Relaxed point defects in FrDySe2 (R-3m)

Each is one defect in a periodic cell, named by the atoms that it adds and removes. Nearby atoms may have rearranged, and its site needn't be the most stable one. Unless it was free, the lattice is the bulk crystal's, which may come from another functional.

One Se vacancy (Dy12Fr12Se23, charge +2), relaxed in r2SCAN+rVV10:
47
Lattice="-8.4262 2.4324 -8.4718 -2.1066 -8.5135 -8.4718 -10.5328 1.2162 8.4718" pbc="T T T"
Fr -10.534 -6.077 -16.936
Se -12.564 -4.904 -14.143
Dy -10.524 -3.375 -12.881
Se -6.369 -6.114 -11.171
Se -12.581 -2.46 -11.164
Se -8.48 -2.457 -11.168
Fr -4.23 -4.888 -8.485
Fr -16.861 -4.836 -8.494
Fr -10.503 -1.191 -8.466
Fr -6.353 -1.216 -8.484
Fr -12.654 -4.852 -8.403
Fr -8.414 -4.858 -8.398
Se -8.411 -7.305 -5.779
Se -14.763 -3.662 -5.778
Se -10.535 -3.626 -5.782
Se -6.304 -3.633 -5.767
Se -12.753 -0.062 -5.848
Se -19.038 -3.69 -5.693
Se -8.425 0.088 -5.672
Dy -10.781 1.075 -4.408
Dy -6.081 1.093 -4.41
Dy -14.688 -6.083 -4.21
Dy -10.504 -6.059 -4.234
Dy -6.315 -6.082 -4.229
Dy -12.675 -2.481 -4.214
Dy -16.874 -2.443 -4.228
Dy -8.43 -2.422 -4.229
Dy -4.207 -2.43 -4.199
Dy -14.808 1.212 -4.213
Se -12.627 -4.869 -2.671
Se -8.408 -4.853 -2.691
Se -14.776 -1.232 -2.684
Se -10.533 -1.164 -2.706
Se -2.098 -1.208 -2.674
Se -6.316 -1.15 -2.696
Se -16.852 2.45 -2.673
Se -12.597 2.41 -2.707
Fr -12.623 0.011 -0.076
Fr -10.519 -3.662 -0.023
Fr -6.344 -3.662 -0.039
Fr -4.177 0.016 0.005
Fr -8.424 -0.021 0.071
Se -12.637 -2.322 2.616
Se -14.651 1.168 2.619
Se -8.451 -2.436 2.695
Se -10.514 1.229 2.689
Dy -10.51 -1.164 4.263

One Fr vacancy (Dy12Fr11Se24, charge -1), relaxed in r2SCAN+rVV10:
47
Lattice="-8.4262 2.4324 -8.4718 -2.1066 -8.5135 -8.4718 -10.5328 1.2162 8.4718" pbc="T T T"
Dy -10.526 -3.655 -12.706
Se -6.299 -6.09 -11.165
Se -8.419 -2.415 -11.16
Se -10.536 -6.082 -11.136
Se -12.625 -2.411 -11.15
Fr -17.007 -4.865 -8.481
Fr -8.398 -4.852 -8.481
Fr -12.651 -4.837 -8.481
Fr -10.45 -1.075 -8.479
Se -8.396 -7.297 -5.813
Se -14.765 -3.644 -5.81
Se -10.514 -3.624 -5.813
Se -6.301 -3.639 -5.796
Se -12.638 -0.001 -5.785
Se -4.191 -7.31 -5.744
Se -18.973 -3.659 -5.75
Se -8.425 0.021 -5.747
Dy -14.727 -6.087 -4.254
Dy -10.531 -6.081 -4.264
Dy -6.295 -6.085 -4.245
Dy -16.867 -2.443 -4.242
Dy -12.644 -2.446 -4.244
Dy -8.415 -2.411 -4.244
Dy -4.185 -2.423 -4.246
Dy -14.757 1.217 -4.244
Dy -10.532 1.212 -4.223
Dy -6.323 1.22 -4.233
Se -12.63 -4.879 -2.741
Se -8.418 -4.863 -2.714
Se -14.755 -1.225 -2.685
Se -10.542 -1.242 -2.669
Se -6.287 -1.22 -2.679
Se -2.082 -1.204 -2.736
Se -16.859 2.443 -2.743
Se -12.661 2.434 -2.671
Fr -14.674 -3.758 -0.01
Fr -10.61 -3.785 -0.007
Fr -6.311 -3.646 -0.005
Fr -12.656 -0.013 -0.009
Fr -8.406 -0.026 -0.004
Fr -4.047 -0.003 -0.006
Fr -16.913 0.112 -0.013
Se -10.523 1.217 2.638
Se -8.432 -2.451 2.662
Se -12.633 -2.446 2.67
Se -14.753 1.226 2.678
Dy -10.528 -1.206 4.218

One Dy vacancy (Dy11Fr12Se24, charge -3), relaxed in r2SCAN+rVV10:
47
Lattice="-8.4262 2.4324 -8.4718 -2.1066 -8.5135 -8.4718 -10.5328 1.2162 8.4718" pbc="T T T"
Dy -10.532 -3.65 -12.712
Se -6.357 -6.08 -11.169
Se -8.439 -2.473 -11.171
Se -12.587 -2.44 -11.151
Se -10.536 -6.087 -11.14
Fr -16.888 -4.856 -8.566
Fr -4.307 -4.857 -8.473
Fr -6.355 -1.304 -8.471
Fr -10.495 -1.135 -8.479
Fr -12.602 -4.881 -8.386
Fr -8.482 -4.902 -8.372
Fr -14.631 -1.154 -8.448
Se -8.247 -7.38 -5.862
Se -10.511 -3.458 -5.861
Se -4.173 -7.307 -5.779
Se -6.321 -3.653 -5.761
Se -18.955 -3.649 -5.814
Se -14.766 -3.643 -5.834
Se -8.409 0.031 -5.781
Se -12.624 0.003 -5.733
Dy -14.663 -6.075 -4.268
Dy -6.399 -6.094 -4.213
Dy -12.596 -2.509 -4.241
Dy -8.472 -2.503 -4.211
Dy -16.856 -2.441 -4.242
Dy -4.213 -2.439 -4.24
Dy -10.526 1.213 -4.239
Dy -6.318 1.213 -4.24
Dy -14.787 1.284 -4.241
Se -14.759 -1.228 -2.748
Se -6.292 -1.177 -2.68
Se -2.103 -1.22 -2.724
Se -12.616 2.42 -2.65
Se -12.817 -4.788 -2.616
Se -8.233 -4.759 -2.577
Se -10.525 -1.199 -2.648
Se -16.869 2.233 -2.618
Fr -12.579 -7.267 -0.105
Fr -10.54 -3.691 -0.093
Fr -12.753 -0.072 -0.03
Fr -4.115 -0.016 -0.005
Fr -8.416 0.032 0.087
Se -8.43 -2.462 2.637
Se -10.724 1.101 2.571
Se -12.662 -2.477 2.671
Se -14.794 1.212 2.675
Dy -10.481 -1.158 4.204

One Dy vacancy (Dy11Fr12Se24, charge -2, atomic moments summing to 0.6 μB), loosely relaxed in r2SCAN+rVV10:
47
Lattice="-8.4262 2.4324 -8.4718 -2.1066 -8.5135 -8.4718 -10.5328 1.2162 8.4718" pbc="T T T"
Dy -10.527 -3.659 -12.712
Se -6.342 -6.082 -11.168
Se -8.433 -2.456 -11.169
Se -12.579 -2.436 -11.152
Se -10.526 -6.082 -11.123
Fr -4.301 -4.86 -8.452
Fr -16.878 -4.849 -8.546
Fr -6.353 -1.29 -8.452
Fr -14.646 -1.16 -8.456
Fr -10.496 -1.15 -8.498
Fr -12.611 -4.89 -8.407
Fr -8.477 -4.898 -8.406
Se -8.251 -7.389 -5.843
Se -4.187 -7.306 -5.784
Se -18.962 -3.656 -5.827
Se -6.322 -3.653 -5.753
Se -14.763 -3.641 -5.825
Se -10.522 -3.468 -5.831
Se -12.602 0.011 -5.753
Se -8.417 0.016 -5.784
Dy -14.694 -6.097 -4.302
Dy -16.872 -2.447 -4.253
Dy -6.368 -6.077 -4.177
Dy -12.616 -2.478 -4.234
Dy -8.44 -2.485 -4.172
Dy -4.211 -2.436 -4.24
Dy -10.51 1.222 -4.226
Dy -6.323 1.218 -4.239
Dy -14.766 1.254 -4.245
Se -14.78 -1.235 -2.727
Se -10.531 -1.199 -2.65
Se -6.284 -1.17 -2.677
Se -2.1 -1.221 -2.724
Se -12.619 2.414 -2.653
Se -12.812 -4.781 -2.637
Se -8.257 -4.774 -2.59
Se -16.86 2.244 -2.65
Fr -12.586 -7.273 -0.075
Fr -10.529 -3.689 -0.074
Fr -12.736 -0.064 -0.026
Fr -4.122 -0.014 -0.028
Fr -8.428 0.032 0.065
Se -8.425 -2.458 2.643
Se -10.699 1.116 2.581
Se -12.671 -2.487 2.669
Se -14.803 1.212 2.671
Dy -10.516 -1.171 4.164

One interstitial Se atom (Dy12Fr12Se25, charge -1, atomic moments summing to 0.6 μB), loosely relaxed in r2SCAN+rVV10:
49
Lattice="-8.4262 2.4324 -8.4718 -2.1066 -8.5135 -8.4718 -10.5328 1.2162 8.4718" pbc="T T T"
Dy -10.56 -3.708 -12.654
Se -12.669 -2.41 -11.208
Se -10.639 -6.136 -11.061
Se -6.336 -6.067 -11.087
Se -8.446 -2.501 -11.137
Fr -6.651 -1.116 -8.565
Fr -2.12 -8.492 -8.467
Fr -16.865 -4.965 -8.489
Fr -8.455 -4.895 -8.46
Fr -4.209 -4.906 -8.463
Fr -10.581 -1.209 -8.507
Fr -12.664 -4.764 -8.449
Se -8.445 -7.338 -5.798
Se -4.23 -7.343 -5.778
Se -6.474 -3.776 -5.786
Se -14.76 -3.65 -5.778
Se -10.562 -3.665 -5.811
Se -12.665 -0.016 -5.809
Se -8.46 0.006 -5.752
Se -18.979 -3.686 -5.744
Dy -4.203 -2.434 -4.439
Dy -10.534 -6.095 -4.25
Dy -8.417 -2.489 -4.267
Dy -10.564 1.189 -4.274
Dy -14.725 -6.057 -4.182
Dy -6.347 -6.086 -4.25
Dy -16.862 -2.46 -4.205
Dy -12.668 -2.438 -4.238
Dy -14.772 1.179 -4.231
Dy -6.418 1.237 -4.122
Se -10.492 -1.303 -2.783
Se -12.671 2.449 -2.753
Se -12.615 -4.852 -2.678
Se -8.453 -4.903 -2.663
Se -6.299 -1.279 -2.734
Se -2.126 -1.25 -2.741
Se -14.737 -1.214 -2.676
Se -16.862 2.431 -2.716
Fr -12.015 0.245 -0.292
Fr -10.531 -3.676 0.01
Fr -6.342 -3.682 -0.029
Fr -8.294 -0.091 0.019
Fr -4.192 -0.017 -0.031
Se -14.445 -0.654 1.407
Se -12.439 -2.68 2.741
Se -8.426 -2.474 2.688
Se -10.529 1.218 2.724
Se -14.838 1.61 2.825
Dy -10.545 -1.269 4.224

One interstitial Fr atom (Dy12Fr13Se24, charge +1), loosely relaxed in r2SCAN+rVV10:
49
Lattice="-8.4262 2.4324 -8.4718 -2.1066 -8.5135 -8.4718 -10.5328 1.2162 8.4718" pbc="T T T"
Dy -10.563 -3.706 -12.671
Se -6.39 -6.111 -11.189
Se -8.484 -2.482 -11.189
Se -10.598 -6.121 -11.079
Se -12.66 -2.438 -11.13
Fr -4.303 -5.597 -8.688
Fr -6.994 -0.926 -8.691
Fr -16.84 -4.919 -8.443
Fr -20.964 -4.804 -8.398
Fr -8.391 -4.849 -8.45
Fr -12.566 -4.674 -8.408
Fr -14.836 -1.266 -8.441
Fr -10.705 -1.208 -8.422
Se -8.397 -7.281 -5.783
Se -18.983 -3.665 -5.765
Se -14.755 -3.665 -5.759
Se -10.504 -3.629 -5.782
Se -12.677 -0.022 -5.754
Se -4.231 -7.35 -5.743
Se -6.308 -3.645 -5.749
Se -8.481 0.01 -5.742
Dy -14.725 -6.081 -4.231
Dy -10.482 -6.053 -4.235
Dy -6.331 -6.062 -4.23
Dy -8.412 -2.453 -4.231
Dy -16.881 -2.45 -4.23
Dy -12.645 -2.443 -4.219
Dy -14.757 1.218 -4.221
Dy -10.559 1.202 -4.237
Dy -6.383 1.216 -4.2
Dy -4.193 -2.421 -4.066
Se -12.591 -4.868 -2.704
Se -8.424 -4.865 -2.656
Se -10.492 -1.274 -2.722
Se -14.767 -1.227 -2.707
Se -6.334 -1.233 -2.658
Se -16.831 2.475 -2.706
Se -12.667 2.494 -2.72
Se -2.054 -1.189 -2.596
Fr -11.835 0.466 -0.261
Fr -10.574 -3.616 0.031
Fr -4.297 -0.157 0.052
Fr -8.215 -0.037 0.064
Fr -14.614 -1.141 0.65
Se -8.443 -2.432 2.713
Se -10.481 1.246 2.742
Se -12.601 -2.473 2.806
Se -14.761 1.272 2.801
Dy -10.519 -1.197 4.239

One interstitial Dy atom (Dy13Fr12Se24, charge +3), loosely relaxed in r2SCAN+rVV10:
49
Lattice="-8.4262 2.4324 -8.4718 -2.1066 -8.5135 -8.4718 -10.5328 1.2162 8.4718" pbc="T T T"
Dy -10.558 -3.777 -12.645
Se -10.59 -6.114 -11.104
Se -6.388 -6.055 -11.099
Se -12.647 -2.512 -11.096
Se -8.437 -2.508 -11.099
Fr -16.822 -4.813 -8.457
Fr -4.243 -4.846 -8.451
Fr -6.323 -1.253 -8.451
Fr -10.527 -1.188 -8.468
Fr -8.439 2.424 -8.461
Fr -12.66 -4.866 -8.447
Fr -8.474 -4.893 -8.422
Fr -14.748 -1.218 -8.434
Se -8.432 -7.294 -5.779
Se -4.203 -7.288 -5.79
Se -18.989 -3.666 -5.758
Se -10.533 -3.656 -5.778
Se -6.346 -3.662 -5.772
Se -14.749 -3.631 -5.763
Se -12.627 0.006 -5.816
Se -8.414 0.005 -5.79
Dy -6.33 -6.126 -4.259
Dy -12.605 -2.385 -4.276
Dy -8.472 -2.418 -4.257
Dy -14.687 1.221 -4.278
Dy -10.527 1.219 -4.297
Dy -10.397 -6.004 -4.159
Dy -16.883 -2.45 -4.24
Dy -6.445 1.259 -4.173
Dy -14.719 -5.712 -3.983
Dy -4.541 -2.619 -3.997
Se -2.107 -1.22 -2.987
Se -14.774 -1.234 -2.751
Se -8.361 -4.829 -2.675
Se -10.516 -1.21 -2.728
Se -12.624 2.446 -2.729
Se -12.557 -4.79 -2.616
Se -6.394 -1.185 -2.622
Se -16.745 2.464 -2.617
Fr -12.668 -0.01 -0.524
Fr -10.472 -3.645 0.013
Fr -8.437 -0.016 0.027
Fr -4.182 -0.011 0.003
Se -12.628 -2.595 2.701
Se -8.41 -2.444 2.707
Dy -12.638 -0.001 2.719
Se -14.882 1.303 2.702
Se -10.389 1.299 2.742
Dy -10.198 -1.382 4.486

One interstitial Dy atom (Dy13Fr12Se24, charge +2, atomic moments summing to 0.8 μB), relaxed in r2SCAN+rVV10:
49
Lattice="-8.4262 2.4324 -8.4718 -2.1066 -8.5135 -8.4718 -10.5328 1.2162 8.4718" pbc="T T T"
Dy -10.559 -3.771 -12.643
Se -10.605 -6.123 -11.094
Se -6.382 -6.049 -11.103
Se -12.645 -2.526 -11.094
Se -8.426 -2.507 -11.102
Fr -16.82 -4.8 -8.457
Fr -14.752 -1.222 -8.455
Fr -10.525 -1.181 -8.469
Fr -8.427 2.431 -8.452
Fr -12.658 -4.868 -8.444
Fr -8.472 -4.891 -8.422
Fr -4.238 -4.846 -8.43
Fr -6.317 -1.245 -8.431
Se -8.423 -7.299 -5.781
Se -4.211 -7.296 -5.79
Se -18.979 -3.66 -5.753
Se -6.347 -3.659 -5.791
Se -14.741 -3.628 -5.765
Se -10.534 -3.646 -5.781
Se -12.629 0.006 -5.813
Se -8.426 0.002 -5.789
Dy -6.319 -6.094 -4.251
Dy -12.605 -2.387 -4.274
Dy -14.689 1.223 -4.274
Dy -10.524 1.221 -4.293
Dy -10.412 -6.013 -4.174
Dy -16.878 -2.449 -4.245
Dy -8.444 -2.424 -4.248
Dy -6.438 1.252 -4.172
Dy -14.717 -5.749 -4.002
Dy -4.491 -2.576 -4.03
Se -2.086 -1.212 -2.963
Se -8.375 -4.837 -2.669
Se -14.771 -1.233 -2.745
Se -10.512 -1.213 -2.728
Se -12.624 2.453 -2.731
Se -12.558 -4.781 -2.62
Se -6.418 -1.171 -2.612
Se -16.739 2.462 -2.622
Fr -12.655 0 -0.531
Fr -10.455 -3.657 0.009
Fr -8.45 -0.012 0.035
Fr -4.178 -0.015 0.005
Se -12.6 -2.658 2.7
Se -8.4 -2.441 2.704
Dy -12.71 -0.053 2.694
Se -14.919 1.347 2.712
Se -10.425 1.286 2.77
Dy -10.227 -1.363 4.468

Se in place of one Fr atom (Dy12Fr11Se25, charge +1), loosely relaxed in r2SCAN+rVV10:
48
Lattice="-8.4262 2.4324 -8.4718 -2.1066 -8.5135 -8.4718 -10.5328 1.2162 8.4718" pbc="T T T"
Dy -10.551 -3.695 -12.686
Se -8.443 -2.384 -11.153
Se -10.524 -6.087 -11.098
Se -6.289 -6.071 -11.144
Se -12.654 -2.426 -11.127
Fr -12.669 -4.851 -8.468
Fr -8.414 -4.88 -8.468
Fr -10.522 -1.131 -8.461
Fr -4.118 -5.016 -8.449
Fr -16.991 -4.877 -8.384
Fr -6.307 -1.2 -8.389
Se -6.363 -3.702 -5.778
Se -14.757 -3.535 -5.82
Se -10.519 -3.522 -5.827
Se -12.619 0.019 -5.786
Se -8.508 -7.348 -5.669
Se -4.235 -7.3 -5.711
Se -18.979 -3.661 -5.722
Se -8.413 0.032 -5.742
Dy -14.711 -5.879 -4.33
Dy -10.572 -5.87 -4.333
Dy -4.361 -2.572 -4.297
Dy -14.635 1.099 -4.281
Dy -6.351 -6.143 -4.169
Dy -16.895 -2.442 -4.205
Dy -12.632 -2.38 -4.205
Dy -8.434 -2.367 -4.194
Dy -10.486 1.237 -4.201
Dy -6.312 1.225 -4.207
Se -12.638 -4.801 -2.747
Se -8.461 -4.841 -2.686
Se -14.77 -1.204 -2.658
Se -6.248 -1.225 -2.656
Se -10.534 -1.206 -2.645
Se -1.933 -0.985 -2.629
Se -12.709 2.393 -2.63
Fr -10.632 -3.8 0.019
Fr -6.347 -3.625 -0.025
Fr -12.649 -0.024 0.044
Fr -8.419 -0.016 0.02
Fr -4.139 0.063 0.081
Se -12.669 -2.434 2.731
Se -8.426 -2.434 2.708
Se -10.54 1.231 2.7
Se -14.666 1.161 2.824
Dy -10.537 -1.301 4.138
Se -8.534 0.192 5.768
Se -10.478 0.232 7.177

Se in place of one Fr atom (Dy12Fr11Se25, charge -1), relaxed in r2SCAN+rVV10:
48
Lattice="-8.4262 2.4324 -8.4718 -2.1066 -8.5135 -8.4718 -10.5328 1.2162 8.4718" pbc="T T T"
Dy -10.527 -3.675 -12.692
Se -6.3 -6.145 -11.153
Se -10.54 -6.103 -11.09
Se -12.631 -2.431 -11.122
Se -8.416 -2.449 -11.142
Fr -8.421 -4.88 -8.46
Fr -17.226 -4.841 -8.487
Fr -14.741 -1.271 -8.456
Fr -10.43 -1.094 -8.476
Fr -6.417 -1.1 -8.475
Fr -12.682 -4.863 -8.445
Fr -4.255 -4.826 -8.44
Se -8.352 -7.343 -5.833
Se -6.358 -3.665 -5.754
Se -12.616 -0.033 -5.771
Se -4.2 -7.31 -5.691
Se -18.973 -3.673 -5.691
Se -14.717 -3.702 -5.728
Se -10.567 -3.678 -5.743
Se -8.443 -0.006 -5.719
Dy -14.816 -6.198 -4.291
Dy -10.454 -6.187 -4.291
Dy -6.291 -6.11 -4.205
Dy -16.865 -2.486 -4.212
Dy -4.22 -2.47 -4.239
Dy -12.639 -2.374 -4.229
Dy -8.435 -2.433 -4.205
Dy -14.739 1.19 -4.239
Dy -10.521 1.234 -4.192
Dy -6.349 1.199 -4.203
Se -2.098 -1.286 -2.79
Se -16.85 2.363 -2.792
Se -12.645 -5.061 -2.692
Se -8.442 -4.903 -2.698
Se -14.74 -1.238 -2.671
Se -10.562 -1.224 -2.654
Se -6.297 -1.251 -2.645
Se -12.678 2.415 -2.636
Se -12.617 -6.199 -0.58
Fr -10.515 -3.595 0.032
Fr -8.368 -0.052 0.016
Fr -12.679 -0.002 0.019
Fr -3.834 -0.001 -0.017
Se -10.52 1.177 2.635
Se -12.655 -2.483 2.687
Se -8.393 -2.506 2.694
Se -14.809 1.186 2.663
Dy -10.532 -1.258 4.2

Se in place of one Fr atom (Dy12Fr11Se25, charge -3), relaxed in r2SCAN+rVV10:
48
Lattice="-8.4262 2.4324 -8.4718 -2.1066 -8.5135 -8.4718 -10.5328 1.2162 8.4718" pbc="T T T"
Se -12.649 -4.878 -14.014
Dy -10.531 -3.658 -12.627
Se -6.246 -6.11 -11.142
Se -12.629 -2.355 -11.104
Se -8.412 -2.356 -11.137
Se -10.539 -6.085 -11.012
Fr -17.314 -4.874 -8.472
Fr -12.696 -4.772 -8.475
Fr -8.319 -4.804 -8.486
Fr -10.301 -0.815 -8.476
Se -8.331 -7.292 -5.863
Se -10.48 -3.566 -5.865
Se -14.82 -3.622 -5.842
Se -6.316 -3.647 -5.804
Se -12.597 0.023 -5.795
Se -18.966 -3.655 -5.56
Se -8.444 -0.004 -5.548
Dy -10.524 -6.076 -4.356
Dy -14.735 -6.091 -4.322
Dy -12.656 -2.431 -4.288
Dy -4.199 -2.427 -4.285
Dy -14.751 1.202 -4.285
Dy -6.315 -6.066 -4.193
Dy -16.864 -2.438 -4.193
Dy -8.41 -2.434 -4.191
Dy -6.33 1.22 -4.155
Dy -10.542 1.21 -4.121
Se -12.624 -4.862 -2.932
Se -2.1 -1.213 -2.911
Se -8.468 -4.888 -2.684
Se -14.748 -1.218 -2.671
Se -10.585 -1.3 -2.614
Se -6.245 -1.248 -2.634
Se -12.736 2.427 -2.614
Se -12.641 -7.292 -0.003
Fr -14.527 -4.014 0.001
Fr -10.774 -4.043 0.003
Fr -6.32 -3.649 -0.001
Fr -12.748 -0.066 0.017
Fr -8.369 -0.095 -0.001
Fr -3.753 0.001 0.001
Fr -17.061 0.374 -0.002
Se -10.526 1.219 2.534
Se -8.439 -2.509 2.629
Se -12.655 -2.512 2.655
Se -14.819 1.245 2.661
Dy -10.538 -1.207 4.148
Se -8.419 0.01 5.538

Se in place of one Fr atom (Dy12Fr11Se25, charge -2, atomic moments summing to 0.6 μB), relaxed in r2SCAN+rVV10:
48
Lattice="-8.4262 2.4324 -8.4718 -2.1066 -8.5135 -8.4718 -10.5328 1.2162 8.4718" pbc="T T T"
Se -12.64 -4.877 -14.079
Dy -10.533 -3.653 -12.638
Se -10.538 -6.085 -11.051
Se -6.266 -6.1 -11.144
Se -12.63 -2.371 -11.114
Se -8.415 -2.378 -11.144
Fr -17.197 -4.864 -8.475
Fr -12.682 -4.794 -8.475
Fr -8.347 -4.821 -8.484
Fr -10.365 -0.914 -8.473
Se -8.352 -7.295 -5.844
Se -14.803 -3.627 -5.832
Se -10.494 -3.585 -5.847
Se -6.313 -3.645 -5.802
Se -12.613 0.015 -5.786
Se -18.975 -3.657 -5.621
Se -8.436 0.006 -5.608
Dy -14.743 -6.083 -4.309
Dy -10.524 -6.075 -4.333
Dy -12.653 -2.434 -4.271
Dy -4.202 -2.427 -4.269
Dy -14.754 1.205 -4.272
Dy -6.31 -6.072 -4.205
Dy -16.863 -2.439 -4.207
Dy -8.414 -2.429 -4.205
Dy -6.323 1.217 -4.167
Dy -10.544 1.208 -4.143
Se -12.63 -4.87 -2.869
Se -2.091 -1.209 -2.855
Se -8.453 -4.881 -2.695
Se -14.754 -1.221 -2.673
Se -10.572 -1.282 -2.628
Se -6.262 -1.239 -2.644
Se -12.715 2.429 -2.63
Fr -14.594 -3.909 -0.003
Fr -10.705 -3.947 -0.003
Fr -6.319 -3.649 -0.001
Fr -8.384 -0.073 -0.003
Fr -12.718 -0.045 0.006
Fr -3.868 -0.007 -0.001
Se -0.001 0.001 -0.002
Fr -17.002 0.263 -0.003
Se -8.436 -2.494 2.638
Se -10.529 1.219 2.574
Se -12.651 -2.488 2.668
Se -14.8 1.234 2.667
Dy -10.533 -1.213 4.162
Se -8.425 0.01 5.603

Se in place of one Dy atom (Dy11Fr12Se25, charge +1), relaxed in r2SCAN+rVV10:
48
Lattice="-8.4262 2.4324 -8.4718 -2.1066 -8.5135 -8.4718 -10.5328 1.2162 8.4718" pbc="T T T"
Dy -10.532 -3.663 -12.707
Se -10.529 -6.094 -11.168
Se -6.301 -6.098 -11.154
Se -12.667 -2.451 -11.17
Se -8.42 -2.426 -11.151
Fr -16.851 -4.876 -8.467
Fr -12.64 -4.885 -8.474
Fr -8.43 -4.878 -8.469
Fr -10.544 -1.281 -8.465
Fr -8.425 2.417 -8.477
Se -4.231 -7.304 -5.791
Se -18.959 -3.663 -5.771
Se -14.75 -3.662 -5.766
Se -6.317 -3.661 -5.796
Se -12.649 -0.02 -5.802
Se -8.435 -0.035 -5.789
Se -8.564 -7.252 -5.709
Se -10.551 -3.808 -5.709
Dy -14.752 -6.096 -4.226
Se -10.53 -6.093 -4.23
Dy -6.316 -6.101 -4.25
Dy -16.856 -2.445 -4.231
Dy -12.649 -2.433 -4.237
Dy -8.428 -2.443 -4.248
Dy -4.214 -2.444 -4.236
Dy -14.736 1.19 -4.237
Dy -10.528 1.209 -4.239
Dy -6.32 1.202 -4.236
Se -8.558 -4.958 -2.768
Se -12.498 -4.943 -2.766
Se -6.339 -1.253 -2.694
Se -14.732 -1.222 -2.665
Se -10.535 -1.226 -2.708
Se -2.108 -1.234 -2.673
Se -12.637 2.416 -2.702
Fr -14.696 -3.677 -0.006
Fr -10.527 -3.665 0.008
Fr -6.379 -3.697 -0.016
Fr -16.839 0.041 -0.007
Fr -12.587 0.021 0.018
Fr -8.429 -0.01 0.002
Fr -4.263 0.004 0.005
Se -12.625 -2.426 2.695
Se -8.424 -2.446 2.702
Se -14.722 1.208 2.693
Se -10.408 1.276 2.769
Dy -10.536 -1.234 4.243
Se -8.41 0.144 5.702

Se in place of one Dy atom (Dy11Fr12Se25, charge -1), relaxed in r2SCAN+rVV10:
48
Lattice="-8.4262 2.4324 -8.4718 -2.1066 -8.5135 -8.4718 -10.5328 1.2162 8.4718" pbc="T T T"
Dy -10.532 -3.646 -12.708
Se -8.429 -2.413 -11.16
Se -10.545 -6.059 -11.122
Se -6.398 -6.051 -11.121
Se -12.556 -2.391 -11.133
Fr -16.835 -4.807 -8.474
Fr -14.638 -1.171 -8.46
Fr -10.496 -1.125 -8.453
Fr -12.625 -4.829 -8.422
Fr -8.486 -4.837 -8.392
Fr -4.298 -4.825 -8.437
Fr -6.348 -1.227 -8.396
Se -8.194 -7.344 -5.845
Se -4.221 -7.269 -5.754
Se -18.965 -3.639 -5.785
Se -14.768 -3.635 -5.78
Se -6.304 -3.617 -5.751
Se -10.528 -3.5 -5.837
Se -12.613 0.005 -5.751
Se -8.428 0.038 -5.761
Dy -14.715 1.146 -4.285
Dy -12.587 -2.522 -4.223
Dy -8.48 -2.501 -4.212
Dy -16.868 -2.443 -4.228
Dy -4.198 -2.385 -4.226
Dy -10.528 1.237 -4.215
Dy -6.347 1.221 -4.232
Dy -14.77 -5.982 -4.123
Dy -6.306 -5.99 -4.107
Se -14.777 -1.197 -2.705
Se -10.533 -1.187 -2.655
Se -6.288 -1.171 -2.679
Se -2.047 -1.216 -2.716
Se -12.665 2.434 -2.671
Se -12.811 -4.787 -2.594
Se -8.257 -4.774 -2.587
Se -16.861 2.317 -2.596
Fr -10.54 -3.702 -0.102
Fr -12.72 -0.044 -0.064
Fr -12.641 -7.227 0
Fr -8.421 -0.01 0
Fr -4.119 -0.017 -0.045
Se -8.417 -2.503 2.64
Se -10.791 1.185 2.604
Se -12.645 -2.452 2.66
Se -14.751 1.254 2.702
Se -8.458 1.171 3.735
Dy -10.523 -1.271 4.15

Se in place of one Dy atom (Dy11Fr12Se25, charge -3), relaxed in r2SCAN+rVV10:
48
Lattice="-8.4262 2.4324 -8.4718 -2.1066 -8.5135 -8.4718 -10.5328 1.2162 8.4718" pbc="T T T"
Dy -10.521 -3.603 -12.721
Se -6.355 -6.054 -11.183
Se -12.576 -2.393 -11.162
Se -8.443 -2.429 -11.199
Se -10.551 -6.054 -11.146
Fr -4.322 -4.868 -8.475
Fr -16.859 -4.811 -8.524
Fr -10.472 -1.105 -8.512
Fr -12.606 -4.799 -8.427
Fr -8.5 -4.847 -8.429
Fr -6.396 -1.521 -8.225
Se -8.063 -7.313 -6.062
Se -10.502 -3.432 -5.871
Se -4.157 -7.277 -5.775
Se -18.96 -3.624 -5.825
Se -14.77 -3.592 -5.846
Se -8.426 0.058 -5.769
Se -6.303 -3.658 -5.692
Se -12.645 0.055 -5.741
Dy -14.679 -6.021 -4.308
Dy -12.601 -2.47 -4.258
Dy -14.819 1.348 -4.271
Dy -6.386 -6.076 -4.218
Dy -8.485 -2.485 -4.191
Dy -16.873 -2.408 -4.246
Dy -4.185 -2.396 -4.229
Dy -6.33 1.247 -4.23
Dy -10.543 1.254 -4.24
Se -14.774 -1.215 -2.792
Se -2.032 -1.168 -2.766
Se -10.533 -1.158 -2.656
Se -6.293 -1.146 -2.681
Se -12.664 2.45 -2.665
Se -12.823 -4.748 -2.641
Se -8.223 -4.73 -2.566
Se -16.899 1.773 -2.148
Fr -12.602 -7.178 -0.063
Fr -10.548 -3.642 -0.101
Fr -12.87 -0.084 -0.114
Fr -4.033 -0.049 -0.081
Fr -6.201 -3.543 0.016
Fr -8.423 0.08 0.083
Se -10.912 1.167 2.371
Se -8.426 -2.446 2.627
Se -12.643 -2.418 2.667
Se -14.831 1.238 2.673
Dy -10.422 -1.046 4.155
Se -8.361 0.946 4.612
